Relaxed structures from a DFT study of the reaction PH3(g) → PH2* + H* (dissociative adsorption) at the two atoms of one dimer (bare Si and bare Si) on clean Si(001)-2×1, with one C atom just under the site

They can include metastable forms and reference structures, such as a clean host or a free molecule. Learned potentials proposed many of the starting structures, and made any amorphous part.

A slab (CH35PSi111), relaxed in r2SCAN+rVV10 with the first 64 atoms held:
148
Lattice="15.3748 0 0 0 15.3748 0 0 0 25" pbc="T T F"
H 1.922 0.789 6
H 5.766 0.789 6
H 9.609 0.789 6
H 13.453 0.789 6
H 1.922 3.055 6
H 5.766 3.055 6
H 9.609 3.055 6
H 13.453 3.055 6
H 1.922 4.633 6
H 5.766 4.633 6
H 9.609 4.633 6
H 13.453 4.633 6
H 1.922 6.899 6
H 5.766 6.899 6
H 9.609 6.899 6
H 13.453 6.899 6
H 1.922 8.476 6
H 5.766 8.476 6
H 9.609 8.476 6
H 13.453 8.476 6
H 1.922 10.742 6
H 5.766 10.742 6
H 9.609 10.742 6
H 13.453 10.742 6
H 1.922 12.32 6
H 5.766 12.32 6
H 9.609 12.32 6
H 13.453 12.32 6
H 1.922 14.586 6
H 5.766 14.586 6
H 9.609 14.586 6
H 13.453 14.586 6
Si 1.922 1.922 6.968
Si 5.766 1.922 6.968
Si 9.609 1.922 6.968
Si 13.453 1.922 6.968
Si 1.922 5.766 6.968
Si 5.766 5.766 6.968
Si 9.609 5.766 6.968
Si 13.453 5.766 6.968
Si 1.922 9.609 6.968
Si 5.766 9.609 6.968
Si 9.609 9.609 6.968
Si 13.453 9.609 6.968
Si 1.922 13.453 6.968
Si 5.766 13.453 6.968
Si 9.609 13.453 6.968
Si 13.453 13.453 6.968
Si 0 1.922 8.327
Si 3.844 1.922 8.327
Si 7.687 1.922 8.327
Si 11.531 1.922 8.327
Si 0 5.766 8.327
Si 3.844 5.766 8.327
Si 7.687 5.766 8.327
Si 11.531 5.766 8.327
Si 0 9.609 8.327
Si 3.844 9.609 8.327
Si 7.687 9.609 8.327
Si 11.531 9.609 8.327
Si 0 13.453 8.327
Si 3.844 13.453 8.327
Si 7.687 13.453 8.327
Si 11.531 13.453 8.327
Si 11.535 0.002 9.692
Si 15.296 0.001 9.685
Si 7.678 3.834 9.663
Si 15.37 3.848 9.692
Si 3.928 3.854 9.684
Si 11.593 3.851 9.692
Si 3.888 7.673 9.698
Si 7.64 7.696 9.66
Si 11.559 7.68 9.688
Si 15.329 7.684 9.683
Si 3.891 11.536 9.674
Si 7.668 11.536 9.681
Si 11.574 11.531 9.698
Si 15.334 11.53 9.693
Si 3.845 15.371 9.679
Si 7.616 15.372 9.675
Si 1.979 3.848 10.944
Si 9.621 3.841 10.942
Si 1.915 7.674 10.946
Si 9.577 7.697 10.93
Si 1.937 11.529 10.934
Si 1.877 15.371 10.94
Si 9.559 15.37 10.944
Si 9.616 11.549 10.97
Si 5.833 3.854 11.136
Si 13.487 3.85 11.144
Si 5.797 7.659 11.147
Si 13.445 7.691 11.137
Si 5.781 11.549 11.114
Si 5.724 15.358 11.119
Si 13.411 0.01 11.157
Si 13.456 11.518 11.17
Si 1.915 1.921 12.261
Si 9.566 1.922 12.254
Si 2.037 5.761 12.291
Si 9.561 5.773 12.251
Si 1.915 9.606 12.256
Si 9.616 9.61 12.259
Si 1.906 13.447 12.267
Si 9.579 13.471 12.296
Si 5.738 1.909 12.496
Si 13.47 5.774 12.539
Si 5.733 9.621 12.484
Si 13.434 1.942 12.568
Si 6.119 5.75 12.575
Si 13.415 9.584 12.583
Si 5.758 13.454 12.55
Si 13.436 13.459 12.562
C 7.93 5.73 13.443
Si 11.396 5.776 13.736
Si 7.742 9.514 13.706
Si 0.109 1.83 13.81
Si 7.726 1.895 13.76
Si 3.741 2.017 13.782
Si 11.368 2.044 13.786
Si 3.954 5.654 13.809
Si 0.161 5.87 13.793
Si 0.105 9.488 13.799
Si 11.353 9.539 13.819
Si 3.738 9.719 13.77
Si 3.727 13.336 13.794
Si 11.404 13.375 13.819
Si 0.094 13.558 13.811
Si 7.768 13.591 13.833
Si 8.584 4.052 14.14
Si 8.505 7.334 14.403
Si 10.493 0.024 14.536
Si 1.039 3.851 14.537
Si 2.946 7.653 14.505
Si 0.985 11.523 14.531
Si 8.659 11.525 14.533
Si 2.853 15.368 14.53
Si 10.708 3.945 15.065
Si 10.771 7.601 15.078
Si 10.868 11.475 15.125
Si 3.284 3.843 15.238
Si 0.719 7.676 15.241
Si 0.631 0.005 15.257
Si 8.271 0.088 15.257
Si 3.215 11.519 15.254
P 7.435 7.094 16.441
H 6.025 6.994 16.453
H 7.807 5.975 17.212
H 7.664 8.16 17.325

A slab (CH35PSi111), relaxed in r2SCAN+rVV10 with the first 64 atoms held:
148
Lattice="15.3748 0 0 0 15.3748 0 0 0 25" pbc="T T F"
H 1.922 0.789 6
H 5.766 0.789 6
H 9.609 0.789 6
H 13.453 0.789 6
H 1.922 3.055 6
H 5.766 3.055 6
H 9.609 3.055 6
H 13.453 3.055 6
H 1.922 4.633 6
H 5.766 4.633 6
H 9.609 4.633 6
H 13.453 4.633 6
H 1.922 6.899 6
H 5.766 6.899 6
H 9.609 6.899 6
H 13.453 6.899 6
H 1.922 8.476 6
H 5.766 8.476 6
H 9.609 8.476 6
H 13.453 8.476 6
H 1.922 10.742 6
H 5.766 10.742 6
H 9.609 10.742 6
H 13.453 10.742 6
H 1.922 12.32 6
H 5.766 12.32 6
H 9.609 12.32 6
H 13.453 12.32 6
H 1.922 14.586 6
H 5.766 14.586 6
H 9.609 14.586 6
H 13.453 14.586 6
Si 1.922 1.922 6.968
Si 5.766 1.922 6.968
Si 9.609 1.922 6.968
Si 13.453 1.922 6.968
Si 1.922 5.766 6.968
Si 5.766 5.766 6.968
Si 9.609 5.766 6.968
Si 13.453 5.766 6.968
Si 1.922 9.609 6.968
Si 5.766 9.609 6.968
Si 9.609 9.609 6.968
Si 13.453 9.609 6.968
Si 1.922 13.453 6.968
Si 5.766 13.453 6.968
Si 9.609 13.453 6.968
Si 13.453 13.453 6.968
Si 0 1.922 8.327
Si 3.844 1.922 8.327
Si 7.687 1.922 8.327
Si 11.531 1.922 8.327
Si 0 5.766 8.327
Si 3.844 5.766 8.327
Si 7.687 5.766 8.327
Si 11.531 5.766 8.327
Si 0 9.609 8.327
Si 3.844 9.609 8.327
Si 7.687 9.609 8.327
Si 11.531 9.609 8.327
Si 0 13.453 8.327
Si 3.844 13.453 8.327
Si 7.687 13.453 8.327
Si 11.531 13.453 8.327
Si 11.539 0.005 9.694
Si 15.299 0.001 9.69
Si 7.681 3.841 9.671
Si 15.373 3.843 9.686
Si 3.919 3.851 9.685
Si 11.598 3.854 9.69
Si 3.883 7.672 9.696
Si 7.618 7.697 9.658
Si 11.539 7.681 9.7
Si 15.324 7.684 9.683
Si 3.893 11.53 9.677
Si 7.669 11.534 9.681
Si 11.597 11.531 9.685
Si 15.348 11.531 9.689
Si 3.845 15.369 9.676
Si 7.617 15.373 9.677
Si 9.562 0.044 10.948
Si 1.968 3.838 10.948
Si 9.634 3.925 10.947
Si 1.91 7.665 10.943
Si 9.541 7.739 10.936
Si 1.94 11.52 10.943
Si 9.639 11.577 10.934
Si 1.883 15.363 10.943
Si 5.823 3.846 11.133
Si 13.495 3.84 11.136
Si 13.434 7.688 11.137
Si 5.783 11.525 11.12
Si 5.722 15.347 11.117
Si 13.411 0.008 11.165
Si 5.783 7.643 11.153
Si 13.474 11.521 11.16
Si 1.914 1.909 12.265
Si 9.576 1.99 12.257
Si 2.037 5.747 12.277
Si 9.447 5.854 12.31
Si 1.922 9.595 12.254
Si 9.596 9.666 12.263
Si 1.913 13.441 12.271
Si 9.6 13.496 12.27
Si 5.727 1.897 12.492
Si 13.498 5.762 12.527
Si 5.749 9.596 12.501
Si 5.754 13.434 12.537
Si 13.434 1.944 12.579
Si 6.086 5.726 12.588
Si 13.46 9.588 12.574
Si 13.442 13.449 12.567
C 7.866 5.687 13.479
Si 11.422 5.676 13.741
Si 3.725 9.688 13.743
Si 0.112 1.826 13.814
Si 7.717 1.856 13.755
Si 3.737 2.014 13.789
Si 11.364 2.07 13.803
Si 3.909 5.667 13.762
Si 0.181 5.884 13.802
Si 7.738 9.34 13.757
Si 0.133 9.467 13.816
Si 11.401 9.694 13.807
Si 3.735 13.331 13.8
Si 11.404 13.341 13.817
Si 0.104 13.549 13.815
Si 7.785 13.484 13.779
Si 8.509 4.036 14.214
Si 10.516 0.011 14.521
Si 1.042 3.854 14.52
Si 10.49 7.63 14.475
Si 8.641 11.37 14.526
Si 0.998 11.509 14.521
Si 2.855 15.362 14.535
Si 3.055 7.658 14.748
Si 8.15 7.196 14.839
Si 8.292 0.008 15.196
Si 3.275 3.86 15.212
Si 10.669 3.937 15.163
Si 3.225 11.495 15.223
Si 0.688 7.669 15.321
Si 10.863 11.502 15.254
Si 0.633 15.373 15.26
H 5.568 7.668 16.618
P 4.16 7.708 16.752
H 3.903 6.636 17.626
H 3.947 8.831 17.573

A slab (CH35PSi111), relaxed in r2SCAN+rVV10 with the first 64 atoms held:
148
Lattice="15.3748 0 0 0 15.3748 0 0 0 25" pbc="T T F"
H 1.922 0.789 6
H 5.766 0.789 6
H 9.609 0.789 6
H 13.453 0.789 6
H 1.922 3.055 6
H 5.766 3.055 6
H 9.609 3.055 6
H 13.453 3.055 6
H 1.922 4.633 6
H 5.766 4.633 6
H 9.609 4.633 6
H 13.453 4.633 6
H 1.922 6.899 6
H 5.766 6.899 6
H 9.609 6.899 6
H 13.453 6.899 6
H 1.922 8.476 6
H 5.766 8.476 6
H 9.609 8.476 6
H 13.453 8.476 6
H 1.922 10.742 6
H 5.766 10.742 6
H 9.609 10.742 6
H 13.453 10.742 6
H 1.922 12.32 6
H 5.766 12.32 6
H 9.609 12.32 6
H 13.453 12.32 6
H 1.922 14.586 6
H 5.766 14.586 6
H 9.609 14.586 6
H 13.453 14.586 6
Si 1.922 1.922 6.968
Si 5.766 1.922 6.968
Si 9.609 1.922 6.968
Si 13.453 1.922 6.968
Si 1.922 5.766 6.968
Si 5.766 5.766 6.968
Si 9.609 5.766 6.968
Si 13.453 5.766 6.968
Si 1.922 9.609 6.968
Si 5.766 9.609 6.968
Si 9.609 9.609 6.968
Si 13.453 9.609 6.968
Si 1.922 13.453 6.968
Si 5.766 13.453 6.968
Si 9.609 13.453 6.968
Si 13.453 13.453 6.968
Si 0 1.922 8.327
Si 3.844 1.922 8.327
Si 7.687 1.922 8.327
Si 11.531 1.922 8.327
Si 0 5.766 8.327
Si 3.844 5.766 8.327
Si 7.687 5.766 8.327
Si 11.531 5.766 8.327
Si 0 9.609 8.327
Si 3.844 9.609 8.327
Si 7.687 9.609 8.327
Si 11.531 9.609 8.327
Si 0 13.453 8.327
Si 3.844 13.453 8.327
Si 7.687 13.453 8.327
Si 11.531 13.453 8.327
Si 11.533 0.002 9.695
Si 15.301 0.003 9.683
Si 7.671 3.835 9.661
Si 15.371 3.849 9.695
Si 3.928 3.856 9.687
Si 11.593 3.853 9.69
Si 3.894 7.674 9.699
Si 7.643 7.695 9.667
Si 11.565 7.68 9.683
Si 15.336 7.683 9.68
Si 3.884 11.535 9.672
Si 7.645 11.536 9.67
Si 11.561 11.527 9.695
Si 15.334 11.529 9.692
Si 3.858 15.37 9.684
Si 7.626 15.371 9.685
Si 9.615 3.841 10.93
Si 1.979 3.85 10.948
Si 1.919 7.671 10.944
Si 9.589 7.696 10.93
Si 1.933 11.529 10.937
Si 9.589 11.537 10.945
Si 1.884 15.371 10.935
Si 9.567 15.366 10.97
Si 13.414 0.02 11.15
Si 5.833 3.865 11.144
Si 13.486 3.853 11.147
Si 13.451 7.685 11.129
Si 5.764 11.548 11.114
Si 5.737 15.352 11.136
Si 5.8 7.666 11.156
Si 13.448 11.519 11.158
Si 1.915 1.918 12.259
Si 9.575 1.934 12.27
Si 2.04 5.763 12.296
Si 9.586 5.77 12.254
Si 1.914 9.603 12.255
Si 9.557 9.604 12.252
Si 9.533 13.443 12.285
Si 1.91 13.451 12.266
Si 5.739 1.917 12.5
Si 13.474 5.777 12.544
Si 5.745 9.626 12.493
Si 13.45 13.461 12.54
Si 13.43 1.947 12.575
Si 6.115 5.763 12.591
Si 13.428 9.583 12.565
Si 5.776 13.44 12.565
C 7.928 5.774 13.471
Si 0.109 1.832 13.807
Si 7.728 1.938 13.764
Si 3.739 2.016 13.783
Si 11.37 2.082 13.807
Si 3.953 5.662 13.82
Si 11.405 5.775 13.75
Si 0.163 5.877 13.796
Si 0.105 9.483 13.798
Si 11.346 9.483 13.755
Si 7.726 9.633 13.767
Si 3.739 9.715 13.767
Si 3.733 13.335 13.792
Si 11.401 13.443 13.759
Si 0.096 13.567 13.806
Si 7.791 13.395 13.851
Si 8.593 4.113 14.205
Si 8.574 7.455 14.183
Si 10.463 0.063 14.531
Si 1.036 3.855 14.533
Si 2.944 7.657 14.517
Si 0.978 11.525 14.517
Si 2.858 15.365 14.533
Si 10.549 11.477 14.754
Si 8.256 0.03 15.123
Si 10.734 3.969 15.117
Si 10.721 7.603 15.074
Si 3.275 3.844 15.233
Si 3.2 11.518 15.239
Si 0.63 0.009 15.261
Si 0.71 7.679 15.255
Si 8.21 11.469 15.272
P 11.435 11.419 16.867
H 12.838 11.445 17.016
H 11.088 10.262 17.587
H 11.034 12.448 17.738
